Relaxed surfaces of Y3Pt4 (R-3)

Miller indices refer to the conventional cell with roughly a = 13.1 Å, c = 5.7 Å. A slab's termination, or an adsorbate's site, needn't be the most stable one. Unless it was free, the lattice is the bulk crystal's, which may come from another functional.

A (14-50) slab (40 Pt and 30 Y atoms), relaxed in r2SCAN:
70
Lattice="5.7029 0 0 1.901 20.1706 0 0 0 26.0513" pbc="T T F"
Pt 3.289 5.339 7.791
Pt 0.04 0.002 7.87
Pt 2.865 0.01 7.91
Y 4.393 11.678 7.926
Y 6.964 14.21 7.931
Y 4.377 2.448 8.099
Pt 5.884 8.937 8.068
Y 3.315 17.664 8.075
Pt 1.535 3.266 8.175
Y 3.144 8.325 8.244
Pt 6.032 16.846 8.233
Y 6.006 5.897 8.402
Pt 1.636 11.329 8.368
Pt 4.079 14.538 8.359
Y 1.361 1.175 10.106
Pt 2.294 15.972 10.112
Y 6.233 19.057 10.074
Pt 5.433 12.739 10.249
Y 3.23 4.788 10.527
Pt 1.823 7.305 10.481
Pt 4.699 7.385 10.476
Pt 3.531 10.376 10.452
Pt 5.959 3.863 10.588
Y 6.326 9.849 10.673
Y 5.174 15.695 10.804
Pt 4.088 1.73 10.911
Y 2.519 13.064 10.852
Pt 3.511 18.471 10.874
Pt 2.233 3.121 12.593
Pt 7.306 19.932 12.571
Y 6.177 5.951 12.684
Y 3.258 8.402 12.793
Y 2.409 16.919 12.937
Pt 3.802 14.408 13.026
Pt 6.653 14.408 13.026
Pt 5.352 17.759 12.997
Pt 2.252 11.057 13.054
Y 5.194 11.896 13.114
Y 2.445 0.243 13.259
Y 5.229 2.693 13.367
Pt 3.47 5.524 13.458
Pt 6.001 8.883 13.48
Pt 1.615 6.914 15.14
Pt 4.093 10.344 15.177
Y 2.43 13.12 15.247
Y 5.085 15.751 15.199
Y 6.981 18.967 15.378
Y 2.473 3.857 15.524
Pt 5.447 4.781 15.463
Pt 1.004 1.259 15.575
Pt 3.88 1.339 15.57
Pt 4.073 18.439 15.599
Pt 2.171 16.077 15.803
Y 4.342 7.469 15.946
Pt 5.31 12.843 15.939
Y 1.371 9.758 15.978
Y 5.4 2.747 17.649
Pt 3.525 14.277 17.692
Pt 5.967 17.486 17.683
Y 2.559 0.319 17.808
Pt 1.572 11.969 17.818
Pt 4.168 5.379 17.877
Y 1.326 6.197 17.952
Y 4.289 11.151 17.976
Pt 7.423 19.879 17.984
Pt 2.838 8.635 18.142
Y 6.343 14.605 18.12
Y 3.211 17.138 18.125
Pt 5.663 8.643 18.182
Pt 2.414 3.306 18.26

A (11-20) slab (16 Pt and 12 Y atoms), relaxed in r2SCAN:
28
Lattice="5.7029 0 0 1.901 7.6238 0 0 0 28.4262" pbc="T T F"
Pt 2.502 4.296 7.83
Y 5.335 4.18 8.57
Pt 5.253 1.195 8.941
Y 2.342 1.941 9.32
Y 2.51 6.217 9.885
Pt 5.37 6.845 9.885
Pt 0.995 3.947 11.023
Pt 3.788 3.884 10.961
Y 5.182 1.481 11.713
Pt 2.21 0.72 11.987
Y 5.112 5.76 12.619
Pt 2.199 6.28 12.943
Y 2.492 3.333 13.488
Pt 4.1 0.602 14.212
Pt 5.405 3.21 14.214
Y 1.31 0.479 14.938
Pt 3.504 5.155 15.483
Y 6.294 5.676 15.807
Pt 1.592 3.092 16.439
Y 4.323 2.331 16.713
Pt 4.708 7.489 17.404
Pt 1.915 7.552 17.465
Pt 6.036 4.591 18.542
Y 3.193 5.219 18.541
Y 1.46 1.871 19.107
Pt 4.252 2.617 19.485
Y 6.071 7.256 19.856
Pt 3.201 7.14 20.596

A (10-10) slab (24 Pt and 18 Y atoms), relaxed in r2SCAN:
42
Lattice="5.7029 0 0 0 13.2048 0 0 0 26.7264" pbc="T T F"
Y 4.163 11.521 7.963
Y 0.871 1.205 8.439
Pt 1.388 11.555 8.384
Pt 3.715 0.999 8.949
Pt 0.549 4.046 8.935
Y 3.461 4.116 9.118
Pt 1.979 6.546 9.401
Pt 4.851 6.615 9.441
Y 0.762 9.071 9.909
Pt 3.679 9.848 10.174
Pt 5.256 12.281 10.411
Pt 2.073 2.331 10.859
Y 2.376 12.403 11.009
Y 5.051 1.785 11.544
Y 0.561 5.107 11.489
Y 3.331 7.319 11.788
Pt 3.527 4.404 12.113
Pt 0.314 7.76 12.64
Pt 2.229 9.854 12.624
Y 5.197 10.687 12.838
Pt 0.95 0 13.363
Pt 3.802 0 13.363
Y 2.407 2.517 13.888
Pt 5.375 3.351 14.102
Pt 1.587 5.445 14.086
Pt 4.077 8.801 14.613
Y 4.273 5.886 14.938
Y 1.34 8.097 15.238
Y 2.553 11.42 15.182
Y 5.228 0.802 15.717
Pt 5.53 10.874 15.868
Pt 2.348 0.924 16.315
Pt 3.925 3.357 16.552
Y 1.139 4.133 16.818
Pt 2.753 6.59 17.285
Pt 5.625 6.659 17.326
Y 4.142 9.089 17.608
Pt 1.352 9.158 17.791
Pt 3.889 12.206 17.777
Pt 0.513 1.65 18.342
Y 1.03 12 18.288
Y 3.441 1.684 18.764

A (4-3-11) slab (64 Pt and 48 Y atoms), relaxed in r2SCAN:
112
Lattice="12.1846 0 0 1.1615 16.9988 0 0 0 26.3874" pbc="T T F"
Pt 11.233 15.943 7.957
Pt 5.211 4.964 8.481
Pt 5.872 13.537 8.499
Pt 7.045 0.757 8.638
Y 0.614 2.696 8.568
Y 1.297 11.168 8.596
Pt 7.692 9.24 8.684
Pt 10.071 4.043 8.839
Pt 10.747 12.48 8.792
Y 3.304 7.143 8.903
Y 5.319 10.788 8.932
Pt 0.143 0.009 8.984
Y 4.639 2.204 8.981
Y 8.7 14.905 9
Y 3.868 15.627 8.962
Y 7.871 6.362 9.06
Pt 0.76 8.506 9.12
Pt 2.579 4.414 9.348
Y 9.653 1.256 9.421
Pt 7.394 3.449 9.44
Y 10.326 9.739 9.394
Pt 8.054 11.964 9.431
Pt 3.243 12.894 9.407
Y 12.017 5.862 9.64
Y 12.606 14.299 9.72
Pt 5.664 7.914 10.026
Pt 6.314 16.289 9.956
Pt 2.331 1.183 10.277
Pt 3.071 9.675 10.277
Pt 9.876 7.349 10.961
Pt 11.48 2.996 11.091
Pt 12.102 11.463 11.108
Pt 10.472 15.845 11.112
Y 5.213 4.982 11.198
Y 5.884 13.466 11.203
Y 6.986 1.021 11.538
Pt 2.209 6.312 11.473
Y 7.653 9.498 11.545
Pt 2.772 14.768 11.539
Y 8.974 4.286 11.633
Y 9.606 12.786 11.63
Y 12.11 0.193 11.847
Pt 4.422 2.276 11.815
Pt 5.125 10.762 11.817
Y 12.723 8.698 11.889
Y 1.879 3.548 12.088
Pt 7.288 6.701 12.092
Y 2.526 11.993 12.109
Pt 7.887 15.216 12.122
Pt 11.683 5.579 12.398
Y 4.243 8.06 12.533
Pt 12.271 14.032 12.497
Y 4.83 16.538 12.461
Pt 9.629 1.418 12.561
Pt 10.253 9.902 12.577
Pt 6.62 3.381 13.183
Pt 7.307 11.859 13.204
Pt 3.674 5.339 13.81
Pt 4.298 13.823 13.826
Pt 1.655 1.209 13.89
Y 9.684 7.18 13.854
Y 10.258 15.701 13.926
Pt 2.244 9.662 13.99
Pt 6.04 0.024 14.265
Y 11.401 3.248 14.279
Pt 6.639 8.54 14.295
Y 12.048 11.693 14.299
Y 1.204 6.543 14.499
Y 1.817 15.048 14.541
Pt 8.802 4.478 14.571
Pt 9.505 12.964 14.572
Pt 11.154 0.472 14.849
Y 4.321 2.455 14.757
Y 6.274 5.743 14.842
Y 4.952 10.955 14.755
Y 6.941 14.219 14.849
Pt 11.718 8.929 14.915
Y 8.043 1.775 15.185
Y 8.714 10.259 15.19
Pt 1.825 3.778 15.279
Pt 2.447 12.245 15.297
Pt 4.616 16.395 15.275
Pt 4.051 7.891 15.427
Pt 10.856 5.565 16.11
Pt 11.596 14.058 16.11
Pt 8.263 7.327 16.361
Pt 8.774 15.951 16.431
Y 1.321 0.942 16.667
Y 1.91 9.378 16.748
Pt 6.533 11.792 16.947
Pt 10.684 2.346 16.98
Pt 5.873 3.277 16.956
Y 3.601 5.502 16.993
Pt 11.347 10.827 17.039
Y 4.274 13.985 16.966
Pt 0.982 6.735 17.267
Y 6.056 8.879 17.327
Y 5.227 0.336 17.387
Y 9.288 13.036 17.406
Pt 1.6 15.232 17.403
Y 11.22 16.612 17.425
Y 8.608 4.452 17.455
Y 10.623 8.098 17.485
Pt 3.856 11.197 17.548
Pt 3.18 2.761 17.596
Pt 6.234 6.001 17.704
Pt 6.882 14.484 17.749
Y 0.445 4.073 17.791
Y 1.129 12.544 17.819
Pt 8.055 1.704 17.888
Pt 8.716 10.277 17.906
Pt 3.856 16.297 18.431

A (41-50) slab (40 Pt and 30 Y atoms), relaxed in r2SCAN:
70
Lattice="5.7029 0 0 -1.901 20.1706 0 0 0 27.727" pbc="T T F"
Pt 2.269 16.992 8.035
Y 2.251 4.932 8.231
Y -0.369 18.006 8.24
Pt 1.337 12.607 8.294
Pt 5.173 4.963 8.622
Y 4.19 12.823 8.725
Pt 0.085 0.18 8.836
Pt 2.899 0.268 8.922
Y 4.611 7.672 9.119
Pt 4.177 15.58 9.4
Pt 1.761 7.393 9.615
Y 1.313 14.989 9.814
Y 4.558 2.433 9.884
Y 1.441 10.425 10.052
Pt 1.755 2.947 10.15
Pt 4.242 10.279 10.236
Y 2.42 18.38 10.379
Pt 3.333 5.291 10.797
Pt -0.28 17.507 11.05
Pt 0.008 12.747 11.184
Pt 2.795 12.768 11.205
Y 1.366 0.251 11.35
Y 0.455 5.362 11.407
Pt 0.16 8.445 11.728
Pt 4.066 0.527 12.202
Y 3.133 7.819 12.3
Y -1.383 15.11 12.281
Pt 1.607 16.057 12.604
Pt 0.34 2.612 12.662
Y 3.271 3.332 13.001
Y 4.314 11.081 13.007
Pt 3.509 18.189 13.018
Pt 1.569 10.407 13.181
Y 1.355 13.34 13.767
Pt 1.901 5.763 13.864
Pt 4.752 5.763 13.864
Y 0.546 18.356 13.96
Pt 2.233 1.119 14.546
Y 5.191 0.445 14.72
Y 0.531 8.194 14.726
Pt 4.095 13.507 14.709
Pt 3.462 8.914 15.065
Pt 0.294 15.64 15.123
Y 0.669 3.707 15.427
Y 3.284 16.587 15.446
Pt -0.264 10.999 15.525
Pt 3.642 3.081 16
Y 3.346 6.164 16.32
Y 2.436 11.275 16.377
Pt -0.894 18.929 16.522
Pt 1.893 18.95 16.543
Pt 2.181 14.189 16.677
Pt 0.469 6.235 16.93
Y -0.52 13.317 17.348
Pt 5.262 1.247 17.491
Pt 2.047 8.579 17.577
Y 2.361 1.101 17.675
Y -0.756 9.093 17.843
Y 0.588 16.707 17.913
Pt 2.041 4.133 18.112
Pt 3.426 16.117 18.327
Y 4.894 3.854 18.608
Pt 0.903 11.258 18.805
Pt 3.717 11.346 18.891
Y 3.414 18.874 19.002
Pt 4.332 6.563 19.105
Pt 0.564 19.09 19.433
Y 1.551 6.594 19.496
Y 2.27 13.691 19.487
Pt -0.368 14.705 19.693

A (3-2-12) slab (40 Pt and 30 Y atoms), relaxed in r2SCAN:
70
Lattice="8.5192 0 0 2.5451 14.1567 0 0 0 25.8208" pbc="T T F"
Pt 3.148 2.252 7.698
Y 2.406 11.159 7.846
Y 5.664 0.724 7.913
Y 7.701 8.859 8.022
Pt 5.527 3.665 8.174
Y 3.158 5.471 8.238
Pt 1.955 8.161 8.2
Pt 5.836 6.67 8.349
Pt 5.521 10.817 8.326
Pt 10.832 14.098 8.258
Pt 8.809 5.916 8.445
Y 8.925 2.795 8.452
Pt 8.074 11.991 8.452
Y 5.03 13.626 8.791
Y 4.245 8.633 9.856
Pt 9.582 10.101 10.051
Pt 6.689 1.922 10.294
Y 6.799 4.992 10.251
Y 3.758 2.665 10.354
Pt 3.7 11.446 10.412
Pt 1.364 4.355 10.638
Pt 6.967 7.995 10.581
Pt 7.161 13.972 10.605
Pt 1.097 1.072 10.67
Y 9.889 13.178 10.659
Y 9.689 7.225 10.937
Y 6.89 10.893 10.882
Pt 3.895 5.865 10.956
Pt 5.522 3.906 12.477
Y 4.849 13.153 12.505
Y 8.294 2.637 12.612
Pt 4.675 10.053 12.693
Pt 8.148 5.445 12.819
Y 1.924 10.572 12.77
Pt 2.545 1.84 12.91
Pt 8.077 8.918 12.91
Pt 8.006 12.392 13.002
Y 5.711 7.264 13.051
Pt 2.96 7.783 13.128
Y 5.316 1.042 13.209
Y 2.786 4.683 13.316
Pt 10.632 13.93 13.343
Y 9.265 6.944 14.939
Y 6.465 10.611 14.884
Pt 3.74 11.971 14.865
Pt 3.993 2.608 15.151
Pt 8.993 3.864 15.215
Y 6.265 4.658 15.161
Pt 9.188 9.842 15.24
Pt 6.271 13.482 15.183
Pt 3.935 6.39 15.409
Y 1.332 1.015 15.466
Pt 6.921 1.757 15.527
Y 9.355 12.844 15.569
Pt 6.573 7.735 15.769
Y 3.39 9.203 15.965
Y 2.605 4.21 17.03
Y 4.685 0.885 17.369
Pt 8.081 5.846 17.369
Pt 7.345 11.92 17.376
Pt 2.115 7.019 17.495
Pt 10.319 11.166 17.472
Pt 8.082 0.014 17.647
Pt 5.323 3.738 17.562
Pt 5.68 9.675 17.621
Y 4.477 12.365 17.583
Y 8.453 8.977 17.799
Y 7.945 2.955 17.908
Y 5.229 6.678 17.975
Pt 1.942 1.427 18.123
